Relaxed point defects in Cu3Ga3In2P2S6 (I-43m)

Each is one defect in a periodic cell, named by the atoms that it adds and removes. Nearby atoms may have rearranged, and its site needn't be the most stable one. Unless it was free, the lattice is the bulk crystal's, which may come from another functional.

Cu in place of one P atom (Cu13Ga12In8P7S24, charge +1, atomic moments summing to 0.6 μB), loosely relaxed in r2SCAN+rVV10:
64
Lattice="0 0 -10.878 0 10.878 0 10.878 0 0" pbc="T T T"
Ga 10.877 8.146 -10.873
Cu 1.185 1.185 -9.693
S 6.71 1.261 -9.616
S 4.16 4.163 -9.634
S 9.594 4.209 -9.585
S 1.26 6.713 -9.616
S 6.674 6.674 -9.613
S 4.214 9.595 -9.583
P 9.484 9.49 -9.537
In 2.702 2.646 -8.267
In 8.213 2.635 -8.237
Ga 5.395 5.396 -8.179
In 2.63 8.217 -8.236
Cu 10.862 5.441 -8.133
In 8.048 8.045 -8.088
Ga 10.783 10.817 -8.104
Cu 5.447 10.859 -8.13
S 1.272 4.112 -6.764
P 6.775 4.081 -6.796
P 4.075 6.774 -6.798
S 4.141 1.256 -6.733
S 9.599 1.28 -6.681
S 9.597 6.714 -6.695
S 1.265 9.617 -6.699
S 6.718 9.59 -6.692
Ga 5.388 2.697 -5.488
Ga 2.692 5.376 -5.501
Ga 8.162 5.42 -5.453
Ga 5.418 8.157 -5.452
Cu 8.153 -0.001 -5.429
Cu 10.859 2.733 -5.443
Cu 0.007 8.155 -5.436
Cu 2.724 10.854 -5.442
S 1.258 1.26 -4.163
S 6.671 1.265 -4.208
S 9.6 4.173 -4.167
S 1.268 6.669 -4.21
S 4.168 9.595 -4.166
S 9.617 9.61 -4.155
P 4.075 4.077 -4.104
P 6.772 6.771 -4.107
In 8.058 2.78 -2.828
In 2.77 8.065 -2.817
Ga 0.003 0.008 -2.721
Cu 5.44 0.001 -2.737
In 2.632 2.638 -2.661
Cu 0.007 5.439 -2.731
Ga 5.419 5.423 -2.724
In 8.213 8.21 -2.668
P 9.504 1.348 -1.359
S 4.211 1.291 -1.281
S 1.275 4.189 -1.265
S 6.721 4.183 -1.293
S 4.173 6.719 -1.29
S 9.615 6.714 -1.274
P 1.355 9.538 -1.335
S 6.708 9.606 -1.277
Cu 5.451 2.741 -0.024
Ga 10.795 2.811 -0.045
Cu 2.73 5.445 -0.026
Cu 8.15 5.449 0
Cu 5.443 8.145 0.001
Ga 2.848 10.833 -0.04
Ga 8.135 10.873 0

Cu in place of one P atom (Cu13Ga12In8P7S24, charge -1, atomic moments summing to 0.7 μB), loosely relaxed in r2SCAN+rVV10:
64
Lattice="0 0 -10.878 0 10.878 0 10.878 0 0" pbc="T T T"
Ga 8.257 0.035 -10.838
Ga 0.226 2.992 -10.799
Ga 2.607 10.737 -10.847
Cu 1.184 1.234 -9.694
S 6.752 1.264 -9.605
S 4.139 4.142 -9.592
S 9.589 4.263 -9.588
S 1.28 6.727 -9.604
S 6.679 6.679 -9.592
S 4.196 9.574 -9.616
P 9.58 9.512 -9.482
In 2.418 2.808 -8.256
Cu 5.391 0.013 -8.162
In 8.3 2.625 -8.24
Ga 5.41 5.375 -8.181
In 2.681 8.219 -8.215
Cu 10.844 5.5 -8.125
In 8.057 8.093 -8.115
Ga 0.22 10.775 -8.103
S 4.059 1.344 -6.81
P 6.802 4.054 -6.809
P 4.117 6.761 -6.778
S 9.677 1.224 -6.734
S 9.553 6.752 -6.664
S 6.698 9.629 -6.72
S 1.199 4.234 -6.636
S 1.339 9.507 -6.577
Cu 8.16 0.028 -5.465
Ga 5.38 2.679 -5.519
Ga 2.717 5.406 -5.455
Ga 5.45 8.179 -5.457
Cu 2.78 0.01 -5.436
Cu 10.834 2.699 -5.421
Ga 8.146 5.412 -5.447
Cu 10.842 8.144 -5.368
S 6.679 1.276 -4.201
S 1.293 6.687 -4.197
S 4.219 9.611 -4.151
S 1.283 1.271 -4.143
P 4.101 4.068 -4.099
S 9.562 4.161 -4.147
P 6.781 6.779 -4.1
S 9.594 9.658 -4.135
In 8.102 2.716 -2.752
Cu 10.837 5.484 -2.772
In 2.815 8.048 -2.841
Ga 0.016 0.022 -2.687
Cu 5.449 0.032 -2.682
Ga 5.454 5.404 -2.716
In 8.214 8.239 -2.657
In 2.663 2.638 -2.613
S 1.348 4.344 -1.37
P 1.333 9.424 -1.42
S 6.696 4.131 -1.27
S 4.247 6.746 -1.298
S 9.567 6.707 -1.271
S 4.115 1.213 -1.212
P 9.668 1.436 -1.243
S 6.783 9.669 -1.24
Cu 5.399 2.682 -0.009
Cu 8.106 5.43 -0.008
Cu 2.799 5.49 -0.009
Ga 10.859 8.127 -0.009
Cu 5.504 8.18 -0.006

Cu in place of one P atom (Cu13Ga12In8P7S24, charge -3, atomic moments summing to 0.6 μB), loosely relaxed in r2SCAN+rVV10:
64
Lattice="0 0 -10.878 0 10.878 0 10.878 0 0" pbc="T T T"
Cu 5.432 2.712 -10.874
Cu 2.778 5.464 -10.875
Ga 0.031 8.228 -10.86
Ga 8.292 0.042 -10.835
Ga 2.693 0.051 -10.827
Ga 0.245 2.936 -10.766
Cu 1.05 1.119 -9.757
S 6.782 1.28 -9.597
S 4.101 4.095 -9.576
S 9.573 4.292 -9.61
S 6.651 6.658 -9.609
S 1.295 6.758 -9.599
S 4.236 9.583 -9.633
P 9.642 9.6 -9.424
In 2.365 2.565 -8.312
Cu 5.432 0.004 -8.165
In 8.347 2.644 -8.233
Ga 5.381 5.353 -8.208
In 8.079 8.093 -8.2
In 2.678 8.295 -8.226
Cu 10.859 5.489 -8.139
Ga 0.243 0.11 -7.941
S 4.101 1.301 -6.782
P 6.786 4.054 -6.824
P 4.088 6.753 -6.808
S 1.228 4.185 -6.692
S 9.537 6.738 -6.689
S 6.708 9.569 -6.721
S 9.572 1.266 -6.584
S 1.319 9.505 -6.54
Ga 5.381 2.67 -5.524
Ga 2.686 5.392 -5.486
Ga 8.13 5.412 -5.465
Ga 5.432 8.142 -5.472
Cu 2.778 0.004 -5.413
Cu 10.859 2.738 -5.388
Cu 10.791 8.124 -5.378
Cu 8.112 10.833 -5.423
S 6.651 1.268 -4.22
S 1.267 6.656 -4.221
S 1.294 1.278 -4.118
P 4.089 4.071 -4.125
S 9.537 4.187 -4.139
P 6.781 6.777 -4.1
S 4.22 9.562 -4.147
S 9.607 9.642 -4.109
In 8.078 2.677 -2.784
Cu 10.791 5.499 -2.754
In 2.753 8.029 -2.849
Ga 5.432 5.405 -2.735
Cu 5.488 10.843 -2.714
Ga 0.031 0.017 -2.648
In 2.678 2.652 -2.583
In 8.22 8.23 -2.647
S 1.319 4.337 -1.372
P 1.421 9.485 -1.392
S 4.236 1.245 -1.295
P 9.642 1.454 -1.277
S 6.709 4.156 -1.307
S 4.221 6.731 -1.315
S 9.607 6.768 -1.235
S 6.808 9.653 -1.225
Cu 8.113 5.455 -0.043
Cu 5.488 8.165 -0.034

Cu in place of one Ga atom (Cu13Ga11In8P8S24, charge -2), loosely relaxed in r2SCAN+rVV10:
64
Lattice="0 0 -10.878 0 10.878 0 10.878 0 0" pbc="T T T"
Cu 2.726 0.008 -10.869
Cu 8.159 5.431 -10.876
Cu 5.423 8.163 -10.863
Ga 0.031 2.709 -10.829
P 1.38 1.277 -9.602
S 6.719 1.269 -9.611
S 4.163 4.158 -9.595
S 9.61 4.174 -9.597
S 1.261 6.74 -9.611
S 6.701 6.687 -9.592
S 4.193 9.629 -9.622
P 9.543 9.541 -9.529
In 2.699 8.288 -8.299
Ga 0.03 0.05 -8.17
In 8.222 2.648 -8.232
Ga 5.407 5.432 -8.167
Cu 10.871 5.448 -8.16
Cu 5.426 10.851 -8.164
In 2.716 2.743 -8.135
In 8.081 8.099 -8.112
P 6.776 4.097 -6.783
P 4.072 6.794 -6.787
S 4.165 1.284 -6.72
S 9.609 1.282 -6.705
S 1.272 4.177 -6.701
S 9.592 6.722 -6.701
S 1.279 9.616 -6.732
S 6.721 9.6 -6.691
Cu 0.004 8.167 -5.455
Cu 8.159 0.002 -5.448
Ga 5.408 2.713 -5.447
Cu 10.871 2.719 -5.431
Ga 2.701 5.437 -5.443
Ga 8.167 5.438 -5.44
Ga 5.417 8.178 -5.445
Cu 2.714 10.87 -5.438
S 6.701 1.287 -4.192
S 9.592 4.178 -4.156
S 1.277 6.703 -4.175
S 4.174 9.598 -4.153
S 9.608 9.615 -4.164
S 1.261 1.268 -4.138
P 4.071 4.093 -4.085
P 6.768 6.781 -4.098
In 8.08 2.767 -2.78
Cu 5.43 0.018 -2.714
Cu 0.004 5.424 -2.711
Ga 5.417 5.434 -2.701
In 2.719 8.132 -2.746
In 8.233 8.222 -2.658
Ga 0.031 10.823 -2.69
In 2.7 2.582 -2.591
S 4.192 1.256 -1.25
P 9.542 1.35 -1.338
S 1.279 4.146 -1.263
S 6.721 4.188 -1.279
S 4.173 6.726 -1.281
S 9.607 6.714 -1.264
P 1.406 9.609 -1.269
S 6.726 9.603 -1.276
Ga 0.031 8.188 -0.056
Cu 5.422 2.713 -0.031
Cu 2.714 5.439 -0.009
Ga 8.152 10.873 -0.005

Cu in place of one Ga atom (Cu13Ga11In8P8S24, charge -1, atomic moments summing to 0.9 μB), relaxed in r2SCAN+rVV10:
64
Lattice="0 0 -10.878 0 10.878 0 10.878 0 0" pbc="T T T"
Ga 8.145 0.002 -10.877
Ga 0.037 2.7 -10.854
Cu 8.163 5.435 -10.864
Cu 5.42 8.173 -10.848
P 1.396 1.261 -9.618
S 6.714 1.273 -9.606
S 4.163 4.163 -9.597
S 9.623 4.163 -9.604
S 1.257 6.732 -9.613
S 6.697 6.69 -9.586
S 4.192 9.634 -9.596
P 9.535 9.536 -9.535
In 2.688 8.263 -8.286
Ga 0.037 0.025 -8.179
In 8.228 2.646 -8.233
Ga 5.408 5.424 -8.157
Cu 10.866 5.445 -8.157
In 2.727 2.739 -8.14
In 8.086 8.099 -8.103
Cu 5.429 10.854 -8.149
P 6.787 4.096 -6.783
P 4.072 6.789 -6.784
S 4.163 1.283 -6.715
S 9.623 1.275 -6.716
S 1.27 4.164 -6.715
S 9.599 6.722 -6.701
S 1.282 9.61 -6.728
S 6.725 9.602 -6.685
Ga 5.408 2.723 -5.455
Cu 8.163 0.014 -5.444
Cu 10.866 2.721 -5.434
Ga 2.693 5.432 -5.448
Ga 8.174 5.437 -5.441
Ga 5.416 8.178 -5.444
Cu 10.876 8.174 -5.45
Cu 2.712 10.873 -5.437
S 6.697 1.293 -4.19
S 9.599 4.177 -4.156
S 1.27 6.701 -4.178
S 9.601 9.616 -4.159
S 1.257 1.266 -4.146
P 4.072 4.097 -4.09
P 6.765 6.777 -4.102
S 4.171 9.603 -4.149
In 8.085 2.777 -2.779
In 2.72 8.126 -2.753
Cu 5.425 0.033 -2.706
Ga 5.416 5.435 -2.701
Cu 10.876 5.429 -2.705
In 8.22 8.217 -2.661
Ga 0.028 10.828 -2.693
In 2.689 2.593 -2.616
P 9.535 1.345 -1.342
S 1.282 4.15 -1.269
S 6.725 4.194 -1.277
S 4.17 6.729 -1.277
S 9.6 6.719 -1.263
P 1.396 9.604 -1.275
S 6.707 9.61 -1.269
S 4.192 1.283 -1.245
Ga 0.028 8.185 -0.052
Cu 5.427 2.728 -0.026
Cu 2.711 5.44 -0.007
Cu 2.765 10.869 -0.009

Cu in place of one In atom (Cu13Ga12In7P8S24, charge -2), loosely relaxed in r2SCAN+rVV10:
64
Lattice="0 0 -10.878 0 10.878 0 10.878 0 0" pbc="T T T"
Ga 8.171 0.007 -10.875
Ga 0.008 8.169 -10.874
Ga 2.7 0.087 -10.793
Ga 0.089 2.699 -10.792
Cu 5.381 2.742 -10.838
Cu 2.742 5.395 -10.841
S 6.72 1.26 -9.619
S 9.621 4.164 -9.606
S 1.264 6.718 -9.62
S 6.698 6.694 -9.6
S 4.165 9.617 -9.608
S 4.072 4.073 -9.515
P 9.566 9.565 -9.506
P 1.509 1.506 -9.375
Ga 0.091 0.089 -8.181
In 8.227 2.647 -8.232
Ga 5.368 5.363 -8.229
In 2.652 8.224 -8.232
Cu 5.387 0.031 -8.136
Cu 2.799 2.795 -8.085
Cu 0.042 5.378 -8.136
In 8.092 8.087 -8.109
S 4.075 1.365 -6.811
S 1.369 4.069 -6.808
P 6.77 4.082 -6.799
P 4.084 6.765 -6.801
S 9.622 1.274 -6.718
S 9.605 6.702 -6.715
S 1.278 9.619 -6.719
S 6.705 9.6 -6.714
Cu 2.754 0.032 -5.497
Cu 0.043 2.74 -5.489
Ga 5.369 2.65 -5.518
Ga 2.654 5.365 -5.517
Ga 8.169 5.414 -5.464
Ga 5.417 8.162 -5.465
Cu 10.875 8.155 -5.461
Cu 8.158 10.872 -5.461
S 1.268 1.259 -4.164
S 6.699 1.279 -4.187
S 9.606 4.163 -4.178
S 1.282 6.694 -4.187
S 4.17 9.601 -4.176
S 9.618 9.615 -4.154
P 4.086 4.082 -4.118
P 6.777 6.773 -4.107
In 8.089 2.772 -2.793
In 2.774 8.087 -2.795
Ga 0.01 0.006 -2.714
In 2.652 2.649 -2.658
Ga 5.417 5.415 -2.717
Cu 10.875 5.421 -2.725
In 8.223 8.219 -2.663
Cu 5.426 10.874 -2.726
S 4.164 1.273 -1.262
P 9.567 1.374 -1.318
S 1.276 4.161 -1.262
S 6.704 4.166 -1.278
S 4.169 6.703 -1.279
S 9.618 6.728 -1.265
P 1.377 9.563 -1.318
S 6.733 9.615 -1.267
Cu 8.156 5.422 -0.008
Cu 5.427 8.154 -0.008

Cu in place of one In atom (Cu13Ga12In7P8S24, charge -1, atomic moments summing to 0.9 μB), loosely relaxed in r2SCAN+rVV10:
64
Lattice="0 0 -10.878 0 10.878 0 10.878 0 0" pbc="T T T"
Ga 2.701 0.079 -10.805
Ga 0.088 2.698 -10.805
Cu 5.373 2.757 -10.842
Cu 2.747 5.397 -10.849
S 6.702 1.269 -9.611
S 9.627 4.161 -9.605
S 1.263 6.712 -9.621
S 6.696 6.693 -9.601
S 4.163 9.619 -9.605
S 4.064 4.089 -9.513
P 9.563 9.564 -9.515
P 1.499 1.495 -9.386
Ga 0.088 0.078 -8.182
In 8.23 2.647 -8.234
Ga 5.379 5.376 -8.216
In 2.645 8.226 -8.233
Cu 5.373 0.035 -8.12
Cu 2.821 2.794 -8.09
Cu 0.053 5.375 -8.121
In 8.09 8.088 -8.114
S 4.062 1.37 -6.792
S 1.391 4.057 -6.817
P 6.777 4.081 -6.802
P 4.084 6.773 -6.805
S 9.626 1.275 -6.72
S 9.618 6.698 -6.72
S 1.277 9.616 -6.716
S 6.701 9.607 -6.714
Cu 2.754 0.029 -5.487
Ga 5.38 2.666 -5.505
Cu 0.052 2.754 -5.496
Ga 2.675 5.376 -5.507
Ga 8.177 5.411 -5.467
Ga 5.419 8.162 -5.461
Cu 10.873 8.155 -5.456
Cu 8.158 10.875 -5.46
S 1.262 1.256 -4.167
S 6.695 1.278 -4.19
S 9.618 4.158 -4.179
S 1.279 6.685 -4.195
S 4.17 9.599 -4.172
S 9.612 9.612 -4.16
P 4.084 4.077 -4.11
P 6.787 6.772 -4.109
In 8.088 2.767 -2.792
In 2.771 8.081 -2.798
In 2.645 2.647 -2.657
Ga 5.42 5.419 -2.718
Cu 10.872 5.425 -2.724
In 8.223 8.22 -2.66
Ga 0.003 10.874 -2.715
Cu 5.427 10.875 -2.723
S 4.164 1.277 -1.263
P 9.562 1.367 -1.318
S 1.276 4.164 -1.266
S 6.701 4.168 -1.273
S 4.17 6.707 -1.281
S 9.612 6.721 -1.267
P 1.375 9.558 -1.322
S 6.722 9.612 -1.268
Ga 8.157 0.005 0.001
Cu 8.158 5.422 -0.004
Ga 0.004 8.164 -0.005
Cu 5.426 8.156 -0.005

Ga in place of one S atom (Cu12Ga13In8P8S23, charge +1), loosely relaxed in r2SCAN+rVV10:
64
Lattice="0 0 -10.878 0 10.878 0 10.878 0 0" pbc="T T T"
Ga 10.849 2.703 -10.856
Cu 8.216 5.484 -10.872
Cu 5.488 8.215 -10.872
Ga 10.862 8.157 -10.861
Ga 2.703 10.848 -10.857
Ga 8.16 10.862 -10.86
Ga 4.281 4.275 -9.915
S 6.706 1.274 -9.597
S 9.631 4.174 -9.597
S 1.277 6.705 -9.597
S 6.889 6.888 -9.606
S 4.175 9.63 -9.598
P 1.301 1.299 -9.539
P 9.562 9.56 -9.492
In 2.806 2.805 -8.27
Ga 5.557 5.556 -8.312
In 8.236 2.677 -8.208
In 2.679 8.236 -8.207
Ga 0.009 0.008 -8.104
Cu 5.418 0.005 -8.12
Cu 0.007 5.418 -8.12
In 8.167 8.165 -7.984
P 6.794 4.153 -6.813
P 4.154 6.793 -6.812
S 4.145 1.323 -6.736
S 9.617 1.295 -6.697
S 1.323 4.144 -6.736
S 9.648 6.712 -6.661
S 1.298 9.617 -6.696
S 6.713 9.646 -6.662
Ga 5.437 2.754 -5.491
Ga 2.755 5.436 -5.491
Cu 8.17 0.025 -5.421
Cu -0.001 2.765 -5.447
Ga 8.184 5.437 -5.437
Cu 0.028 8.169 -5.421
Ga 5.439 8.182 -5.436
Cu 2.769 10.876 -5.445
S 1.257 1.255 -4.19
S 6.704 1.335 -4.193
S 1.336 6.701 -4.193
S 9.617 9.616 -4.168
P 4.1 4.1 -4.085
S 9.622 4.185 -4.145
P 6.784 6.781 -4.075
S 4.188 9.62 -4.144
Cu 5.487 0.014 -2.763
In 8.1 2.789 -2.785
Cu 0.015 5.483 -2.763
In 2.789 8.099 -2.786
In 2.634 2.634 -2.705
Ga 5.432 5.431 -2.7
In 8.238 8.236 -2.655
Ga 10.875 10.874 -2.738
S 4.112 1.217 -1.318
P 9.522 1.338 -1.341
S 1.221 4.112 -1.314
S 9.645 6.73 -1.288
P 1.338 9.52 -1.341
S 6.734 9.644 -1.288
S 6.721 4.218 -1.196
S 4.22 6.722 -1.197
Cu 5.585 2.535 -0.256
Cu 2.538 5.587 -0.256

Ga in place of one S atom (Cu12Ga13In8P8S23, charge +3), loosely relaxed in r2SCAN+rVV10:
64
Lattice="0 0 -10.878 0 10.878 0 10.878 0 0" pbc="T T T"
Ga 10.843 8.173 -10.867
Ga 8.17 10.844 -10.867
Ga 10.87 2.71 -10.817
Cu 8.156 5.433 -10.82
Cu 5.431 8.159 -10.821
Ga 2.711 10.87 -10.82
Ga 4.222 4.222 -10.361
S 6.699 1.255 -9.612
S 9.618 4.172 -9.575
S 6.619 6.621 -9.551
S 1.252 6.702 -9.611
S 4.172 9.618 -9.576
P 1.404 1.403 -9.472
P 9.546 9.549 -9.481
In 8.236 2.639 -8.237
In 2.638 8.238 -8.236
Ga 0.029 0.03 -8.084
Cu 5.43 -0.001 -8.125
In 2.925 2.926 -8.077
Cu 10.874 5.431 -8.122
In 8.08 8.079 -8.084
Ga 5.491 5.492 -7.917
S 4.175 1.275 -6.705
S 9.598 1.289 -6.686
P 6.809 4.031 -6.723
S 1.273 4.176 -6.704
S 9.605 6.717 -6.701
P 4.028 6.809 -6.724
S 1.288 9.599 -6.684
S 6.717 9.604 -6.703
Cu 10.859 2.755 -5.451
Cu 2.754 10.86 -5.451
Ga 5.428 2.67 -5.395
Ga 2.668 5.429 -5.394
Ga 8.195 5.453 -5.423
Ga 5.453 8.194 -5.425
Cu 10.862 8.162 -5.44
Cu 8.16 10.863 -5.441
S 1.239 1.24 -4.199
S 9.634 4.194 -4.15
S 4.194 9.633 -4.151
S 9.599 9.6 -4.159
S 6.719 1.257 -4.147
P 4.072 4.073 -4.081
S 1.254 6.718 -4.145
P 6.781 6.781 -4.09
In 8.152 2.744 -2.812
Ga 5.424 5.424 -2.75
In 2.744 8.151 -2.813
In 2.607 2.608 -2.711
Cu 10.82 5.505 -2.696
Cu 5.507 10.822 -2.7
Ga 10.861 10.86 -2.732
In 8.222 8.223 -2.646
S 4.117 1.223 -1.308
P 9.552 1.334 -1.315
S 1.225 4.115 -1.305
S 6.751 4.207 -1.279
S 4.208 6.751 -1.278
P 1.335 9.551 -1.315
S 9.573 6.724 -1.219
S 6.721 9.575 -1.22
Cu 5.661 2.494 -0.322
Cu 2.491 5.663 -0.321

Ga in place of one S atom (Cu12Ga13In8P8S23, charge -1), loosely relaxed in r2SCAN+rVV10:
64
Lattice="0 0 -10.878 0 10.878 0 10.878 0 0" pbc="T T T"
Ga 2.698 0.025 -10.79
Ga 0.025 2.697 -10.789
Cu 8.167 5.464 -10.823
Cu 5.466 8.168 -10.821
Ga 10.863 8.152 -10.841
Ga 8.15 10.866 -10.84
Ga 4.159 4.157 -10.16
S 6.68 1.284 -9.602
S 9.617 4.161 -9.576
S 1.281 6.683 -9.601
S 6.763 6.762 -9.559
S 4.161 9.616 -9.575
P 9.55 9.552 -9.482
P 1.375 1.374 -9.417
Ga 5.308 5.306 -8.322
In 8.208 2.668 -8.189
In 2.667 8.209 -8.188
Ga 0.016 0.019 -8.122
Cu 5.401 0.005 -8.111
In 2.991 2.997 -8.134
Cu 0.002 5.403 -8.11
In 8.099 8.1 -8.063
P 6.757 4.114 -6.788
P 4.116 6.756 -6.787
S 9.593 1.269 -6.692
S 9.609 6.715 -6.68
S 1.267 9.596 -6.692
S 6.712 9.609 -6.681
S 4.137 1.258 -6.648
S 1.256 4.141 -6.644
Ga 5.437 2.691 -5.454
Ga 2.691 5.441 -5.452
Ga 8.16 5.416 -5.456
Ga 5.416 8.161 -5.455
Cu 10.862 2.69 -5.412
Cu 10.864 8.159 -5.425
Cu 2.69 10.864 -5.412
Cu 8.158 10.863 -5.427
S 6.725 1.289 -4.152
S 9.62 4.195 -4.162
S 4.193 9.621 -4.163
S 1.236 1.238 -4.125
P 4.085 4.086 -4.077
S 1.288 6.727 -4.149
P 6.78 6.779 -4.096
S 9.608 9.609 -4.126
In 8.157 2.769 -2.808
In 2.77 8.158 -2.805
In 2.64 2.64 -2.654
Ga 5.431 5.432 -2.714
Cu 10.84 5.486 -2.73
Cu 5.49 10.838 -2.733
Ga 10.86 10.861 -2.673
In 8.213 8.213 -2.641
S 4.121 1.172 -1.331
P 9.539 1.346 -1.285
S 1.174 4.12 -1.328
S 6.801 4.205 -1.309
S 4.205 6.801 -1.306
P 1.345 9.54 -1.285
S 9.613 6.732 -1.243
S 6.733 9.613 -1.243
Cu 5.634 2.521 -0.345
Cu 2.519 5.638 -0.343

Ga in place of one S atom (Cu12Ga13In8P8S23, charge -3), loosely relaxed in r2SCAN+rVV10:
64
Lattice="0 0 -10.878 0 10.878 0 10.878 0 0" pbc="T T T"
Cu 8.15 5.447 -10.876
Ga 8.205 10.848 -10.85
Ga 2.739 0.055 -10.807
Ga 0.052 2.743 -10.804
Ga 10.851 8.196 -10.846
Ga 4.094 4.03 -10.251
S 6.772 1.161 -9.565
S 9.602 4.167 -9.579
S 6.731 6.74 -9.618
S 1.175 6.768 -9.561
S 4.162 9.604 -9.58
P 9.559 9.556 -9.47
P 1.425 1.428 -9.432
Ga 5.157 5.211 -8.512
Ga 0.044 0.057 -8.162
In 8.169 2.679 -8.19
In 2.664 8.193 -8.181
In 3.058 3.08 -8.135
Cu 10.842 5.415 -8.085
In 8.066 8.063 -8.114
Cu 5.402 10.847 -8.083
P 6.702 4.146 -6.834
P 4.126 6.725 -6.823
S 9.619 1.29 -6.705
S 9.564 6.725 -6.661
S 1.269 9.631 -6.697
S 6.724 9.567 -6.667
S 4.145 1.241 -6.635
S 1.233 4.157 -6.63
Ga 5.445 2.699 -5.473
Ga 8.127 5.366 -5.457
Ga 2.687 5.457 -5.464
Ga 5.381 8.125 -5.458
Cu 8.18 10.864 -5.46
Cu 10.874 2.69 -5.39
Cu 10.859 8.175 -5.447
Cu 2.688 10.874 -5.394
S 6.753 1.291 -4.176
S 9.629 4.206 -4.155
S 1.283 6.754 -4.158
S 4.205 9.618 -4.169
S 1.278 1.277 -4.096
P 4.086 4.096 -4.085
P 6.762 6.76 -4.091
S 9.626 9.631 -4.122
In 8.157 2.783 -2.808
In 2.792 8.153 -2.8
Cu 5.514 10.833 -2.77
Ga 0.016 0.012 -2.674
Ga 5.426 5.424 -2.683
Cu 10.836 5.501 -2.74
In 8.209 8.207 -2.675
In 2.678 2.683 -2.576
S 4.189 1.151 -1.35
P 9.565 1.362 -1.29
S 6.782 4.145 -1.314
S 1.174 4.197 -1.321
S 4.151 6.775 -1.305
S 9.613 6.757 -1.257
P 1.362 9.559 -1.288
S 6.759 9.621 -1.267
Cu 5.611 2.477 -0.079
Cu 2.54 5.584 -0.017
Cu 5.449 8.163 -0.007

Ga in place of one S atom (Cu12Ga13In8P8S23, charge -2, atomic moments summing to 0.5 μB), loosely relaxed in r2SCAN+rVV10:
64
Lattice="0 0 -10.878 0 10.878 0 10.878 0 0" pbc="T T T"
Cu 8.161 5.456 -10.852
Cu 5.46 8.167 -10.855
Ga 2.717 0.04 -10.796
Ga 0.042 2.721 -10.797
Ga 10.855 8.18 -10.844
Ga 8.179 10.854 -10.846
Ga 4.119 4.114 -10.174
S 6.727 1.229 -9.596
S 9.612 4.167 -9.577
S 1.231 6.728 -9.595
S 6.748 6.749 -9.587
S 4.166 9.613 -9.578
P 9.547 9.548 -9.477
P 1.399 1.401 -9.42
Ga 5.252 5.262 -8.391
In 8.197 2.667 -8.194
In 2.662 8.205 -8.195
Ga 0.029 0.027 -8.147
In 3.03 3.029 -8.114
Cu 10.867 5.413 -8.102
In 8.078 8.078 -8.086
Cu 5.409 10.869 -8.101
P 6.742 4.119 -6.805
P 4.114 6.75 -6.803
S 9.609 1.272 -6.701
S 9.589 6.719 -6.673
S 1.27 9.611 -6.696
S 6.719 9.59 -6.675
S 4.147 1.241 -6.634
S 1.242 4.151 -6.636
Ga 5.443 2.692 -5.46
Ga 2.691 5.446 -5.459
Ga 8.14 5.401 -5.459
Ga 5.405 8.141 -5.458
Cu 10.865 2.689 -5.401
Cu 10.864 8.167 -5.436
Cu 2.686 10.867 -5.396
Cu 8.169 10.865 -5.441
S 6.736 1.287 -4.16
S 9.612 4.197 -4.167
S 1.284 6.734 -4.156
S 4.197 9.611 -4.168
S 1.255 1.258 -4.11
P 4.088 4.089 -4.079
P 6.769 6.767 -4.089
S 9.619 9.621 -4.124
In 8.154 2.774 -2.803
In 2.773 8.154 -2.803
Cu 5.497 10.826 -2.753
Ga 10.875 -0.001 -2.671
Ga 5.427 5.426 -2.694
Cu 10.822 5.491 -2.745
In 8.212 8.211 -2.657
In 2.659 2.661 -2.612
S 4.153 1.161 -1.339
P 9.553 1.355 -1.284
S 1.167 4.159 -1.335
S 6.793 4.176 -1.312
S 9.613 6.747 -1.25
S 4.181 6.797 -1.314
P 1.353 9.553 -1.286
S 6.747 9.615 -1.256
Cu 5.609 2.523 -0.214
Cu 2.535 5.616 -0.21

Ga in place of one P atom (Cu12Ga13In8P7S24, charge -2), loosely relaxed in r2SCAN+rVV10:
64
Lattice="0 0 -10.878 0 10.878 0 10.878 0 0" pbc="T T T"
Ga 8.192 0.011 -10.866
Ga 0.012 8.189 -10.867
Ga 2.784 0.028 -10.848
Ga 0.03 2.781 -10.848
Ga 1.289 1.287 -9.59
S 6.74 1.275 -9.602
S 4.188 4.186 -9.601
S 9.568 4.235 -9.614
S 1.277 6.738 -9.602
S 6.688 6.685 -9.602
S 4.237 9.565 -9.614
P 9.523 9.521 -9.487
In 2.723 2.721 -8.154
In 8.277 2.651 -8.226
Ga 5.421 5.419 -8.18
Cu 10.869 5.441 -8.155
In 2.653 8.275 -8.226
Cu 5.442 10.869 -8.155
Ga 0.031 0.028 -8.096
In 8.066 8.066 -8.124
P 6.783 4.086 -6.791
P 4.088 6.782 -6.79
S 4.188 1.276 -6.69
S 1.277 4.186 -6.691
S 9.584 6.719 -6.696
S 6.719 9.584 -6.697
S 9.57 1.264 -6.643
S 1.266 9.567 -6.641
Ga 5.421 2.697 -5.458
Ga 2.698 5.419 -5.458
Ga 8.165 5.425 -5.452
Ga 5.428 8.164 -5.452
Cu 10.87 2.723 -5.436
Cu 10.844 8.139 -5.416
Cu 8.14 10.845 -5.419
Cu 2.725 10.869 -5.437
S 6.687 1.275 -4.192
S 9.584 4.181 -4.158
S 1.276 6.686 -4.193
S 4.184 9.583 -4.158
S 1.277 1.276 -4.14
P 4.087 4.086 -4.096
P 6.778 6.776 -4.101
S 9.618 9.618 -4.134
In 8.066 2.753 -2.812
In 2.755 8.066 -2.812
Ga 0.013 0.01 -2.688
Ga 5.427 5.425 -2.714
Cu 10.847 5.46 -2.74
In 8.226 8.223 -2.655
Cu 5.465 10.842 -2.74
In 2.653 2.651 -2.602
P 9.522 1.39 -1.357
P 1.392 9.521 -1.355
S 4.238 1.263 -1.311
S 1.265 4.234 -1.311
S 6.72 4.181 -1.295
S 4.184 6.719 -1.295
S 9.619 6.744 -1.261
S 6.748 9.616 -1.26
Cu 5.435 2.725 -0.006
Cu 2.724 5.441 -0.01
Cu 8.139 5.462 -0.036
Cu 5.465 8.137 -0.034
